Relaxed point defects in Ru2O5 (C2/c)

Each is one defect in a periodic cell, named by the atoms that it adds and removes. Nearby atoms may have rearranged, and its site needn't be the most stable one. Unless it was free, the lattice is the bulk crystal's, which may come from another functional.

One O vacancy (O59Ru24), relaxed in r2SCAN:
83
Lattice="-4.9087 7.0647 -5.2138 9.8174 0 10.4276 2.4141 0 -10.2391" pbc="T T T"
Ru -1.721 5.854 -11.418
O 0.118 5.096 -10.957
O 1.132 2.67 -10.074
O -1.398 6.712 -9.628
Ru 0.437 5.929 -9.153
O 2.115 0.405 -8.962
O 2.12 5.127 -8.971
O -0.482 4.335 -8.4
O 3.092 2.655 -7.822
O 0.531 2.03 -7.514
O 0.532 6.753 -7.508
O 4.099 0.382 -6.96
O 4.111 5.148 -6.976
Ru -0.174 3.5 -6.598
O 1.52 4.255 -6.365
Ru 3.255 3.636 -6.288
Ru -2.941 5.811 -6.273
O -1.099 5.077 -5.821
O 4.917 2.699 -5.722
O 2.502 6.735 -5.295
O -0.04 2.659 -4.957
O 6.036 0.325 -4.862
O 6.014 4.999 -4.872
O -2.616 6.676 -4.488
O 3.463 4.284 -4.423
Ru -0.782 5.912 -4.023
O 0.929 0.427 -3.872
Ru 5.325 3.555 -3.921
O 0.898 5.116 -3.828
O 7.007 2.751 -3.738
Ru 2.576 5.914 -3.646
Ru 2.591 1.135 -3.484
Ru 8.69 3.55 -3.536
O -1.703 4.326 -3.273
O 4.418 1.967 -3.167
O 4.423 6.671 -3.193
O 1.886 2.653 -2.736
O 8.017 0.328 -2.643
O 7.992 5.021 -2.629
O -0.691 2.038 -2.405
O -0.684 6.749 -2.384
O 5.435 4.394 -2.294
O 2.906 0.355 -1.793
O 2.905 5.094 -1.847
O 9.021 2.739 -1.736
Ru -1.378 3.507 -1.469
Ru 4.772 1.156 -1.353
Ru 4.74 5.868 -1.377
O 0.305 4.299 -1.289
O 6.433 1.956 -1.171
O 6.422 6.682 -1.183
Ru 1.988 3.519 -1.081
Ru 8.117 1.14 -0.993
O 3.829 2.743 -0.625
O 9.946 0.381 -0.536
O 1.298 2.041 -0.17
O 1.274 6.749 -0.207
O 7.397 4.398 -0.069
O 4.843 0.313 0.278
O 4.832 5.032 0.26
O 2.297 4.334 0.72
O 8.42 1.967 0.814
Ru 4.139 3.563 1.178
Ru 10.248 1.203 1.274
O 5.818 2.764 1.373
Ru 1.389 5.948 1.427
Ru 1.381 1.197 1.467
Ru 7.504 3.562 1.563
O 3.205 1.977 1.935
O 3.225 6.682 1.925
O 6.803 0.328 2.471
O 6.798 5.019 2.496
O 4.221 4.391 2.822
O 7.825 2.749 3.377
Ru 3.518 1.144 3.732
Ru 3.554 5.862 3.745
O 5.203 1.951 3.926
O 5.218 6.671 3.929
Ru 6.892 1.164 4.111
O 8.722 0.387 4.58
O 6.159 4.369 5.051
O 7.217 1.968 5.931
Ru 9.037 1.209 6.389
